Relaxed point defects in MgCdTe2 (P-4m2)

Each is one defect in a periodic cell, named by the atoms that it adds and removes. Nearby atoms may have rearranged, and its site needn't be the most stable one. Unless it was free, the lattice is the bulk crystal's, which may come from another functional.

I in place of one Te atom (Cd12IMg12Te23, charge -1), relaxed in r2SCAN+rVV10:
48
Lattice="-4.5888 -9.1775 -6.4538 4.5888 -9.1775 6.4538 -9.1775 4.5888 6.4538" pbc="T T T"
Cd -7.039 -6.905 -3.133
Te -2.261 -13.79 -1.569
Te -2.402 -9.318 -1.649
Te -6.85 -9.22 -1.587
Te -6.866 -4.584 -1.604
Te -2.466 -4.479 -1.612
Mg -9.177 -4.572 -0.052
Mg -4.561 -13.729 -0.027
Mg -9.145 -9.16 -0.009
Mg -4.549 -9.203 0.006
Mg -0.009 -0.075 -0.012
Mg -4.61 -4.512 0.073
Te -9.275 -2.286 1.396
Te -0.001 -11.387 1.493
Te -9.164 -6.866 1.543
Te -0.034 -2.382 1.507
I 0.054 -16.065 1.615
Te -4.612 -11.486 1.605
Te -4.541 -6.888 1.553
Te 0.011 -6.88 1.62
Te -4.757 -2.273 1.709
Cd -2.337 -2.311 3.141
Cd -6.923 -11.476 3.223
Cd -2.259 -11.465 3.183
Cd 2.257 -11.433 3.198
Cd -11.502 -6.954 3.157
Cd -6.853 -6.906 3.171
Cd 2.287 -6.904 3.249
Cd -2.254 -6.865 3.254
Cd -7.192 -2.27 3.381
Cd -9.948 -2.287 4.346
Te -6.918 -13.761 4.866
Te -6.903 -9.181 4.853
Te -2.28 -9.181 4.856
Te 2.286 -9.175 4.913
Te -6.806 -4.686 4.873
Te -2.273 -4.553 4.882
Te -6.822 0.134 4.894
Mg -9.223 -4.464 6.28
Mg -9.256 -0.114 6.283
Mg -4.581 -9.184 6.399
Mg -9.161 -9.111 6.438
Mg -0.02 -9.261 6.478
Mg -4.558 -4.608 6.452
Te -4.597 -6.899 8.011
Te 0.009 -6.881 7.958
Te -4.609 -2.295 8.007
Cd -2.291 -6.847 9.627

I in place of one Te atom (Cd24IMg24Te47, charge +1), relaxed in r2SCAN+rVV10:
96
Lattice="9.1775 0 -12.9075 4.5888 13.7663 -6.4538 9.1775 4.5888 12.9075" pbc="T T T"
Te 11.469 9.166 -14.474
Te 11.484 13.725 -14.474
Te 16.055 13.725 -14.465
Mg 13.766 9.176 -12.906
Mg 13.767 13.765 -12.869
I 9.183 2.29 -11.303
Te 9.176 6.874 -11.313
Te 13.779 6.888 -11.328
Te 9.182 11.463 -11.325
Te 13.769 11.464 -11.328
Te 18.352 16.062 -11.337
Cd 11.495 6.919 -9.691
Cd 11.475 11.474 -9.679
Cd 16.066 11.471 -9.675
Cd 16.07 16.052 -9.674
Cd 11.755 2.292 -9.487
Te 6.898 4.633 -8.018
Te 11.464 4.628 -8.013
Te 6.88 9.194 -8.019
Te 11.472 9.185 -8.025
Te 16.066 9.18 -8.03
Te 6.902 13.784 -8.038
Te 11.487 13.769 -8.032
Te 16.066 13.763 -8.031
Mg 9.18 9.182 -6.455
Mg 13.774 9.185 -6.458
Mg 9.201 13.74 -6.463
Mg 13.78 13.762 -6.452
Mg 18.354 13.756 -6.456
Mg 9.181 4.588 -6.412
Mg 13.783 4.596 -6.44
Te 4.604 2.293 -4.893
Te 9.186 2.293 -4.869
Te 4.587 6.893 -4.872
Te 9.174 6.894 -4.876
Te 13.757 6.892 -4.882
Te 4.589 11.479 -4.862
Te 9.189 11.469 -4.876
Te 13.771 11.47 -4.876
Te 18.357 11.464 -4.878
Te 18.341 16.049 -4.88
Te 13.776 16.057 -4.884
Cd 16.064 6.883 -3.265
Cd 6.887 2.292 -3.227
Cd 6.881 6.881 -3.226
Cd 11.471 6.885 -3.226
Cd 6.907 11.433 -3.239
Cd 11.484 11.476 -3.226
Cd 16.063 11.477 -3.233
Cd 20.622 16.018 -3.241
Cd 11.503 16.062 -3.224
Cd 16.056 16.053 -3.219
Te 2.31 4.57 -1.578
Te 6.892 4.585 -1.581
Te 11.468 4.589 -1.584
Te 16.052 4.603 -1.583
Te 6.88 9.17 -1.571
Te 11.464 9.18 -1.582
Te 16.053 9.163 -1.581
Te 11.466 13.771 -1.581
Te 16.059 13.759 -1.571
Mg 18.356 9.274 -0.083
Mg 4.609 4.618 -0.008
Mg 9.182 4.585 0.001
Mg 13.751 4.557 -0.011
Mg 9.178 9.177 0.004
Mg 13.75 9.212 -0.014
Mg 9.194 13.754 0.019
Mg 13.762 13.78 -0.005
Mg 18.348 13.762 0.002
Mg 18.344 18.339 0.008
Te 4.618 2.295 1.541
Te 13.741 6.886 1.531
Te 9.172 6.88 1.569
Te 9.178 11.465 1.581
Te 13.753 11.487 1.571
Te 13.764 16.07 1.576
Cd 6.893 6.888 3.235
Cd 11.449 6.884 3.227
Cd 11.466 11.48 3.231
Cd 16.031 11.516 3.215
Cd 11.47 16.055 3.22
Cd 16.059 16.06 3.215
Cd 15.786 6.886 3.407
Te 6.88 4.589 4.873
Te 11.479 4.591 4.871
Te 11.48 9.18 4.869
Te 11.47 13.773 4.88
Mg 9.18 4.586 6.443
Mg 9.183 9.18 6.443
Mg 13.771 18.253 6.364
Mg 13.755 9.192 6.463
Mg 13.757 13.769 6.454
Te 9.183 6.883 8.014
Cd 11.477 6.884 9.642
Cd 11.467 11.471 9.675

I in place of one Te atom (Cd24IMg24Te47, atomic moments summing to 0.4 μB), relaxed in r2SCAN+rVV10:
96
Lattice="9.1775 0 -12.9075 4.5888 13.7663 -6.4538 9.1775 4.5888 12.9075" pbc="T T T"
Te 11.468 9.17 -14.475
Te 11.477 13.736 -14.476
Te 15.994 13.655 -14.472
Mg 13.768 9.183 -12.905
Mg 13.768 13.755 -12.869
I 9.239 2.283 -11.26
Te 9.177 6.865 -11.335
Te 13.778 6.893 -11.333
Te 9.175 11.461 -11.325
Te 13.759 11.46 -11.315
Te 18.35 16.059 -11.325
Cd 11.49 6.928 -9.685
Cd 11.471 11.479 -9.676
Cd 16.064 11.474 -9.671
Cd 16.08 16.052 -9.674
Te 6.893 4.611 -8.021
Te 11.397 4.685 -8.019
Te 6.879 9.184 -8.025
Te 11.474 9.203 -8.024
Te 16.062 9.184 -8.016
Te 6.883 13.767 -8.033
Te 11.484 13.763 -8.033
Te 16.058 13.764 -8.018
Mg 13.714 4.594 -6.478
Mg 9.181 9.17 -6.459
Mg 9.194 13.747 -6.465
Mg 18.353 13.763 -6.456
Mg 4.585 4.594 -6.447
Mg 9.176 4.592 -6.407
Mg 13.766 9.184 -6.444
Mg 13.767 13.78 -6.44
Te 4.598 2.288 -4.886
Te 9.18 2.289 -4.861
Te 4.584 6.889 -4.874
Te 9.162 6.896 -4.864
Te 13.765 6.884 -4.87
Te 4.581 11.477 -4.879
Te 9.188 11.459 -4.886
Te 13.775 11.477 -4.873
Te 18.355 11.468 -4.882
Te 18.341 16.052 -4.872
Te 13.745 16.057 -4.848
Cd 16.061 6.883 -3.251
Cd 6.883 2.288 -3.218
Cd 6.879 6.872 -3.22
Cd 11.467 6.88 -3.221
Cd 6.9 11.412 -3.237
Cd 11.481 11.474 -3.222
Cd 16.065 11.476 -3.225
Cd 20.641 11.468 -3.228
Cd 20.635 16.031 -3.237
Cd 16.039 16.051 -3.227
Te 2.296 4.58 -1.577
Te 6.891 4.585 -1.584
Te 11.46 4.585 -1.572
Te 16.058 4.599 -1.573
Te 6.883 9.145 -1.564
Te 11.462 9.177 -1.57
Te 16.063 9.171 -1.571
Te 11.468 13.749 -1.568
Te 16.058 13.762 -1.57
Mg 4.606 4.609 -0.01
Mg 9.171 4.567 0.012
Mg 13.752 4.559 -0.012
Mg 9.175 9.174 0.016
Mg 13.757 9.204 -0.011
Mg 18.357 9.195 -0.03
Mg 9.132 13.749 -0.017
Mg 13.757 13.769 -0.004
Mg 18.345 13.755 0.003
Mg 18.346 18.339 0.004
Te 4.548 2.294 1.47
Te 13.75 6.881 1.542
Te 9.179 6.871 1.573
Te 9.188 11.467 1.594
Te 13.767 11.479 1.581
Te 13.75 16.066 1.572
Cd 6.793 2.298 3.218
Cd 6.894 6.892 3.238
Cd 11.459 6.879 3.23
Cd 11.472 11.475 3.235
Cd 16.057 11.494 3.219
Cd 11.449 16.058 3.226
Cd 16.044 16.059 3.216
Cd 15.885 6.878 3.338
Cd 3.604 2.288 4.173
Te 6.875 4.611 4.883
Te 11.477 4.585 4.873
Te 11.482 9.175 4.877
Te 11.468 13.768 4.882
Mg 9.172 4.59 6.44
Mg 9.185 9.176 6.45
Mg 13.764 18.319 6.418
Mg 13.756 13.77 6.45
Te 9.186 6.881 8.025
Cd 11.479 6.879 9.666

I in place of one Te atom (Cd12IMg12Te23, atomic moments summing to 0.4 μB), relaxed in HSE06:
48
Lattice="-4.5888 -9.1775 -6.4538 4.5888 -9.1775 6.4538 -9.1775 4.5888 6.4538" pbc="T T T"
Cd -7.064 -6.891 -3.131
Te -2.297 -13.793 -1.588
Te -2.349 -9.306 -1.556
Te -6.873 -9.201 -1.579
Te -6.872 -4.583 -1.584
Te -2.367 -4.477 -1.551
Mg -4.589 -13.734 -0.024
Mg -4.59 -9.171 0.023
Mg -0.041 -9.206 -0.033
Mg -9.173 -4.602 -0.018
Mg -4.602 -4.58 0.046
Mg -0.049 -4.571 -0.041
Te -9.159 -6.901 1.538
Te -0.014 -6.886 1.537
Te -9.201 -2.285 1.454
I 0.029 -16.066 1.596
Te -4.602 -11.474 1.58
Te 0.007 -11.493 1.571
Te -4.578 -6.886 1.587
Te -4.628 -2.286 1.608
Te 0.002 -2.284 1.564
Cd -6.901 -11.473 3.208
Cd -2.295 -11.462 3.21
Cd -11.447 -6.926 3.183
Cd -6.883 -6.889 3.222
Cd -2.258 -6.878 3.224
Cd 2.268 -6.888 3.188
Cd -6.977 -2.283 3.217
Cd -2.304 -2.308 3.194
Cd -10.189 -2.298 4.152
Te -6.89 -13.757 4.87
Te -6.895 -9.19 4.872
Te -2.288 -9.174 4.862
Te 2.285 -9.154 4.874
Te -6.895 -4.604 4.867
Te -2.292 -4.578 4.87
Te -6.893 0.035 4.867
Mg -4.581 -9.152 6.425
Mg -0.009 -9.216 6.446
Mg -9.187 -9.142 6.405
Mg -4.599 -4.578 6.418
Mg -4.601 -0.013 6.423
Te -4.583 -6.863 7.997
Te -0.015 -6.878 7.974
Te -4.6 -2.296 8.004
Cd -2.301 -6.871 9.663
Cd -6.862 -6.849 9.657
Mg -4.598 -4.635 12.854

I in place of one Te atom (Cd12IMg12Te23, charge -1), relaxed in HSE06:
48
Lattice="-4.5888 -9.1775 -6.4538 4.5888 -9.1775 6.4538 -9.1775 4.5888 6.4538" pbc="T T T"
Cd -7.042 -6.903 -3.128
Te -2.261 -13.79 -1.566
Te -2.4 -9.331 -1.629
Te -6.853 -9.221 -1.588
Te -6.869 -4.582 -1.603
Te -2.461 -4.466 -1.592
Mg -9.176 -4.576 -0.053
Mg -4.561 -13.729 -0.028
Mg -9.145 -9.16 -0.008
Mg -4.556 -9.203 0.008
Mg -4.615 -4.511 0.073
Te -9.254 -2.288 1.385
Te 0 -11.382 1.493
Te -9.163 -6.868 1.543
Te -0.033 -2.389 1.503
I 0.038 -16.067 1.592
Te -4.611 -11.486 1.602
Te -4.547 -6.887 1.551
Te 0.009 -6.881 1.618
Te -4.755 -2.272 1.701
Cd -2.338 -2.312 3.136
Cd -6.922 -11.475 3.225
Cd -2.258 -11.462 3.182
Cd 2.259 -11.432 3.199
Cd -11.503 -6.954 3.158
Cd -6.854 -6.9 3.177
Cd 2.286 -6.904 3.249
Cd -2.258 -6.867 3.252
Cd -7.188 -2.269 3.385
Cd -9.972 -2.288 4.327
Te -6.916 -13.763 4.866
Te -6.901 -9.179 4.858
Te -2.277 -9.18 4.859
Te 2.288 -9.173 4.917
Te -6.805 -4.681 4.878
Te -2.272 -4.555 4.883
Te -6.819 0.13 4.898
Mg -9.218 -4.459 6.279
Mg -9.248 -0.123 6.279
Mg -4.578 -9.181 6.4
Mg -9.161 -9.101 6.437
Mg -9.184 4.502 6.438
Mg -0.019 -9.259 6.477
Mg -4.557 -4.607 6.454
Te -4.595 -6.897 8.009
Te 0.009 -6.88 7.957
Te -4.609 -2.294 8.007
Cd -2.29 -6.852 9.631

Sb in place of one Te atom (Cd12Mg12SbTe23, charge +1), loosely relaxed in r2SCAN+rVV10:
48
Lattice="-4.5888 -9.1775 -6.4538 4.5888 -9.1775 6.4538 -9.1775 4.5888 6.4538" pbc="T T T"
Cd -2.368 -11.347 -3.255
Cd -7.301 -6.84 -2.979
Te -2.481 -13.674 -1.682
Te -6.841 -9.205 -1.606
Te -2.344 -9.068 -1.624
Te -2.225 -4.601 -1.605
Te -6.788 -4.54 -1.563
Mg -4.66 -13.684 0.018
Mg -4.576 -9.175 0.01
Mg -0.105 -9.028 -0.007
Mg -4.465 -4.658 -0.003
Mg -9.112 -4.643 0.011
Mg -0.474 -13.408 0.118
Sb 0.465 -15.824 1.029
Te 0.009 -2.168 1.481
Te -4.645 -11.425 1.642
Te -9.206 -6.963 1.587
Te -4.544 -6.92 1.636
Te -0.033 -6.776 1.592
Te -4.553 -2.36 1.556
Te -0.049 -11.23 1.664
Te -8.971 -2.461 1.696
Cd -6.906 -6.471 3.001
Cd -2.244 -2.307 3.142
Cd -11.443 -2.23 3.075
Cd 2.298 -11.476 3.243
Cd 2.261 -6.881 3.23
Cd -6.905 -11.635 3.332
Cd -2.347 -11.377 3.269
Cd -2.248 -6.861 3.326
Cd -6.719 -2.388 3.354
Te -6.721 -14.021 4.787
Te 2.307 -9.17 4.852
Te -2.335 -4.527 4.892
Te -6.8 -0.072 4.928
Te -2.368 -9.148 4.972
Te -6.873 -4.651 5.051
Te -7.165 -9.736 5.46
Mg -9.055 -13.721 6.249
Mg 0.022 -9.28 6.406
Mg -9.14 0.079 6.441
Mg -4.51 -0.103 6.488
Mg -4.607 -9.358 6.624
Mg -4.536 -4.645 6.554
Te 0.039 -6.916 7.886
Te -4.601 -6.978 8.039
Te -4.577 -2.345 8.106
Cd -2.246 -7.1 9.566

Sb in place of one Te atom (Cd12Mg12SbTe23, charge +3), loosely relaxed in r2SCAN+rVV10:
48
Lattice="-4.5888 -9.1775 -6.4538 4.5888 -9.1775 6.4538 -9.1775 4.5888 6.4538" pbc="T T T"
Cd -2.371 -11.275 -3.195
Cd -7.45 -6.979 -3.006
Cd -2.46 -6.388 -2.722
Te -6.703 -4.661 -1.715
Te -2.38 -13.612 -1.594
Te -6.95 -9.252 -1.561
Te -2.345 -8.96 -1.58
Te -2.27 -4.155 -1.26
Mg -9.046 -4.852 -0.242
Mg -4.651 -13.646 0.009
Mg -4.647 -9.123 -0.024
Mg -0.147 -9.018 0.125
Mg -4.615 -4.617 0.128
Mg 0.075 -4.448 0.197
Te -9.176 -2.61 1.446
Te -9.304 -6.984 1.544
Te -4.642 -11.376 1.582
Te -4.851 -2.319 1.643
Te -4.556 -6.922 1.651
Te -0.015 -6.764 1.681
Te -0.071 -2.115 1.676
Te -0.016 -11.268 1.751
Cd -6.964 -6.466 2.87
Cd -6.946 -11.739 3.123
Cd -2.407 -11.451 3.243
Cd -2.476 -2.323 3.174
Cd -2.27 -6.853 3.349
Cd 2.288 -6.802 3.293
Cd -6.925 -2.441 3.549
Te -6.664 -14.125 4.553
Te -2.287 -9.198 4.899
Te -2.347 -4.536 4.901
Te -6.956 -0.032 4.896
Te 2.457 -9.022 5
Te -7.007 -4.784 5.047
Te -7.071 -9.827 5.358
Mg -9.31 -8.469 6.219
Mg -8.835 4.376 6.202
Mg 0.058 -9.323 6.386
Mg -4.501 -9.335 6.501
Mg -4.597 -4.676 6.477
Mg -4.644 -0.138 6.458
Sb -7.458 -11.648 7.554
Te 0.023 -6.933 7.774
Te -4.679 -7.023 7.953
Te -4.67 -2.389 8.044
Cd -2.281 -7.211 9.359
Cd -6.805 -6.654 9.73

Sb in place of one Te atom (Cd12Mg12SbTe23, charge +2, atomic moments summing to 0.5 μB), loosely relaxed in r2SCAN+rVV10:
48
Lattice="-4.5888 -9.1775 -6.4538 4.5888 -9.1775 6.4538 -9.1775 4.5888 6.4538" pbc="T T T"
Cd -2.362 -11.362 -3.206
Cd -7.419 -6.863 -2.891
Te -2.415 -13.71 -1.626
Te -6.879 -9.223 -1.579
Te -2.37 -9.044 -1.618
Te -6.825 -4.552 -1.538
Te -2.241 -4.481 -1.52
Mg -0.261 -13.294 -0.061
Mg -4.64 -13.685 0.028
Mg -4.614 -9.142 0.01
Mg -0.136 -9.047 0.027
Mg -9.153 -4.667 0.019
Mg -4.517 -4.651 0.032
Te -0.002 -2.152 1.548
Te -4.619 -11.409 1.609
Te -9.238 -6.971 1.597
Te -4.541 -6.913 1.649
Te -0.038 -6.782 1.6
Te -4.613 -2.358 1.586
Te -0.056 -11.277 1.694
Te -9.013 -2.441 1.67
Cd -6.914 -6.435 2.955
Cd -6.91 -11.725 3.191
Cd 2.255 -6.872 3.217
Cd -2.3 -2.307 3.155
Cd -2.376 -11.412 3.29
Cd -2.246 -6.845 3.331
Cd -11.333 -2.099 3.267
Cd -6.772 -2.407 3.391
Te -6.726 -14.04 4.748
Te -2.348 -9.152 4.943
Te 2.271 -9.139 4.865
Te -2.31 -4.525 4.896
Te -6.846 -0.071 4.923
Te -6.922 -4.681 5.057
Te -7.067 -9.777 5.357
Mg -0.003 -9.289 6.434
Mg -4.547 -4.639 6.5
Mg -4.555 -0.101 6.482
Mg -9.13 0.098 6.5
Mg -4.54 -9.304 6.617
Sb -8.377 -11.354 7.388
Te 0.037 -6.916 7.885
Te -4.609 -6.948 8.022
Te -4.617 -2.357 8.071
Cd -2.254 -7.137 9.534
Cd -6.861 -6.83 9.688
Mg -4.496 -4.668 12.618

Sb in place of one Te atom (Cd24Mg24SbTe47, charge -1), relaxed in r2SCAN+rVV10:
96
Lattice="9.1775 0 -12.9075 4.5888 13.7663 -6.4538 9.1775 4.5888 12.9075" pbc="T T T"
Cd 11.488 11.514 -16.12
Te 11.47 9.193 -14.492
Te 11.452 13.794 -14.474
Te 16.07 13.788 -14.48
Mg 9.179 0.003 -12.884
Mg 9.177 4.582 -12.894
Mg 13.76 9.177 -12.908
Mg 13.762 13.767 -12.935
Sb 9.175 2.297 -11.44
Te 9.169 6.915 -11.342
Te 13.748 6.882 -11.334
Te 9.179 11.475 -11.339
Te 13.761 11.475 -11.333
Te 18.349 16.053 -11.342
Cd 7.038 2.294 -9.778
Cd 11.316 2.299 -9.78
Cd 6.895 6.844 -9.669
Cd 11.443 6.852 -9.675
Cd 6.891 11.459 -9.685
Cd 11.467 11.471 -9.679
Cd 16.055 11.47 -9.687
Te 6.867 4.564 -8.025
Te 11.484 4.575 -8.027
Te 6.881 9.164 -8.038
Te 11.462 9.172 -8.035
Te 16.056 9.176 -8.028
Te 6.887 13.739 -8.044
Te 11.461 13.769 -8.029
Te 16.058 13.768 -8.031
Mg 4.593 0.006 -6.453
Mg 4.596 4.582 -6.455
Mg 9.175 4.591 -6.486
Mg 13.756 4.591 -6.456
Mg 4.595 9.167 -6.456
Mg 9.17 9.177 -6.453
Mg 13.753 9.169 -6.457
Mg 13.755 13.772 -6.461
Mg 18.357 13.774 -6.456
Mg 9.16 13.791 -6.443
Te 4.576 2.294 -4.871
Te 9.169 2.298 -4.885
Te 4.592 6.879 -4.887
Te 9.175 6.879 -4.88
Te 13.772 6.883 -4.87
Te 4.589 11.439 -4.88
Te 9.162 11.475 -4.88
Te 13.753 11.475 -4.893
Te 18.355 11.478 -4.887
Te 13.771 16.064 -4.879
Te 18.365 16.069 -4.88
Cd 2.292 2.293 -3.192
Cd 6.878 2.299 -3.228
Cd 11.463 2.3 -3.235
Cd 2.304 6.896 -3.233
Cd 6.881 6.884 -3.227
Cd 11.469 6.882 -3.229
Cd 16.062 6.879 -3.197
Cd 6.865 11.504 -3.211
Cd 11.458 11.469 -3.233
Cd 16.051 11.471 -3.24
Cd 16.069 16.073 -3.233
Te 2.301 4.619 -1.593
Te 6.876 4.594 -1.569
Te 11.475 4.588 -1.571
Te 16.058 4.56 -1.593
Te 6.879 9.181 -1.576
Te 11.473 9.179 -1.574
Te 16.051 9.2 -1.594
Te 11.476 13.763 -1.575
Te 16.062 13.772 -1.589
Mg 4.573 4.568 0.009
Mg 9.175 4.591 -0.004
Mg 13.783 4.611 0.004
Mg 13.776 9.145 0.007
Mg 9.173 9.173 -0.004
Mg 13.771 13.749 -0.004
Mg 9.167 13.759 -0.01
Mg 18.358 13.778 -0.009
Te 4.588 2.297 1.602
Te 9.164 6.881 1.578
Te 13.767 6.879 1.604
Te 9.182 11.466 1.577
Te 13.771 11.456 1.573
Te 13.767 16.044 1.567
Cd 6.874 2.296 3.219
Cd 6.865 6.878 3.221
Cd 11.481 6.881 3.212
Cd 11.478 11.455 3.225
Cd 11.466 16.049 3.217
Te 6.886 4.589 4.887
Te 11.467 4.595 4.884
Te 11.467 9.166 4.885
Te 11.474 13.753 4.873
Mg 9.178 4.589 6.463
Mg 9.175 9.171 6.459
Te 9.179 6.882 8.041

Sb in place of one Te atom (Cd24Mg24SbTe47, atomic moments summing to 0.5 μB), loosely relaxed in r2SCAN+rVV10:
96
Lattice="9.1775 0 -12.9075 4.5888 13.7663 -6.4538 9.1775 4.5888 12.9075" pbc="T T T"
Cd 11.464 11.495 -16.118
Te 11.472 9.182 -14.479
Te 11.468 13.783 -14.47
Te 16.079 13.773 -14.457
Mg 9.18 9.132 -12.896
Mg 13.769 9.179 -12.903
Mg 9.174 13.757 -12.901
Mg 13.771 13.77 -12.907
Sb 9.181 2.296 -11.294
Te 9.176 6.796 -11.335
Te 13.759 6.885 -11.331
Te 9.189 11.443 -11.34
Te 13.765 11.474 -11.329
Te 18.353 16.058 -11.329
Cd 6.942 2.316 -9.701
Cd 11.416 2.276 -9.703
Cd 6.88 6.856 -9.664
Cd 11.471 6.857 -9.67
Cd 6.894 11.452 -9.694
Cd 11.475 11.473 -9.674
Cd 16.06 11.473 -9.68
Te 6.931 13.761 -8.063
Te 6.868 4.587 -7.999
Te 11.483 4.575 -8.019
Te 6.883 9.172 -8.03
Te 11.46 9.17 -8.038
Te 16.055 9.179 -8.029
Te 11.47 13.771 -8.03
Te 16.06 13.769 -8.03
Mg 9.18 4.59 -6.461
Mg 13.771 4.585 -6.452
Mg 13.756 9.175 -6.463
Mg 13.764 13.773 -6.458
Mg 18.354 13.774 -6.456
Mg 4.583 4.6 -6.443
Mg 4.595 9.224 -6.439
Mg 9.176 9.179 -6.449
Mg 9.192 13.786 -6.431
Te 4.601 2.293 -4.885
Te 9.176 2.299 -4.878
Te 4.594 6.913 -4.879
Te 9.175 6.884 -4.878
Te 13.749 6.884 -4.887
Te 9.171 11.474 -4.878
Te 13.75 11.474 -4.89
Te 18.355 11.474 -4.884
Te 4.585 11.556 -4.872
Te 13.774 16.06 -4.874
Te 18.356 16.062 -4.875
Cd 16.049 11.488 -3.252
Cd 2.307 2.293 -3.245
Cd 6.889 2.299 -3.224
Cd 11.466 2.298 -3.226
Cd 6.888 6.888 -3.222
Cd 11.464 6.883 -3.224
Cd 16.046 6.882 -3.249
Cd 6.886 11.501 -3.211
Cd 11.464 11.471 -3.225
Cd 11.481 16.061 -3.22
Cd 16.064 16.064 -3.22
Te 2.329 4.592 -1.597
Te 6.885 4.595 -1.572
Te 11.465 4.589 -1.574
Te 16.029 4.593 -1.593
Te 6.878 9.188 -1.58
Te 11.466 9.179 -1.575
Te 16.009 9.182 -1.613
Te 11.483 13.763 -1.572
Te 16.068 13.761 -1.575
Mg 18.336 9.155 -0.135
Mg 4.604 4.576 0.022
Mg 9.176 4.59 0.006
Mg 13.75 4.604 0.017
Mg 9.173 9.178 0.002
Mg 13.749 9.157 0.019
Mg 9.194 13.761 0.009
Mg 13.773 13.753 0.002
Te 4.601 2.297 1.603
Te 9.168 6.885 1.579
Te 13.759 6.88 1.602
Te 9.184 11.469 1.585
Te 13.77 11.464 1.581
Te 13.769 16.053 1.574
Cd 6.877 6.881 3.229
Cd 11.467 6.883 3.228
Cd 11.479 11.465 3.236
Cd 11.471 16.046 3.218
Te 6.888 4.591 4.885
Te 11.47 4.592 4.886
Te 11.469 9.173 4.888
Te 11.48 13.767 4.887
Mg 9.179 4.588 6.458
Mg 9.173 9.175 6.452
Te 9.179 6.884 8.034
Cd 11.477 11.494 9.667
Mg 9.196 4.611 12.783
